Relaxed crystal structures

BaS (Fm-3m), relaxed in SCAN:
{"group": "Fm-3m", "cell": {"a": 6.416}, "sites": [["Ba", "4a", 0, 0, 0], ["S", "4b", 0.5, 0.5, 0.5]]}

Cs3SI (Cmcm), relaxed in r2SCAN:
{"group": "Cmcm", "cell": {"a": 5.064, "b": 16.375, "c": 12.654}, "sites": [["S", "4a", 0, 0, 0], ["I", "4c", 0, 0.2497, 0.25], ["Cs", "4c", 0, 0.929, 0.25], ["Cs", "8f", 0, 0.6335, 0.0461]]}

Cs3SI (Pnma), relaxed in r2SCAN:
{"group": "Pnma", "cell": {"a": 9.2, "b": 5.353, "c": 20.397}, "sites": [["Cs", "4c", 0.0151, 0.25, 0.0876], ["Cs", "4c", 0.1602, 0.25, 0.6978], ["Cs", "4c", 0.3701, 0.25, 0.9555], ["S", "4c", 0.2656, 0.25, 0.543], ["I", "4c", 0.1451, 0.25, 0.3018]]}

Cs4TeS (P4/mmm), relaxed in r2SCAN:
{"group": "P4/mmm", "cell": {"a": 6.008, "c": 8.683}, "sites": [["S", "1a", 0, 0, 0], ["Te", "1d", 0.5, 0.5, 0.5], ["Cs", "4i", 0, 0.5, 0.2303]]}

Cs3SI (P4/nmm), relaxed in r2SCAN:
{"group": "P4/nmm", "origin": 1, "cell": {"a": 6.048, "c": 12.935}, "sites": [["Cs", "2a", 0, 0, 0], ["Cs", "4f", 0, 0, 0.3117], ["S", "2c", 0, 0.5, 0.152], ["I", "2c", 0, 0.5, 0.5151]]}

Cs3SI (Pnma), relaxed in r2SCAN:
{"group": "Pbnm", "cell": {"a": 8.988, "b": 9.534, "c": 12.824}, "sites": [["S", "4b", 0.5, 0, 0], ["I", "4c", 0.9734, 0.0716, 0.25], ["Cs", "4c", 0.111, 0.4556, 0.25], ["Cs", "8d", 0.6983, 0.2979, 0.0564]]}
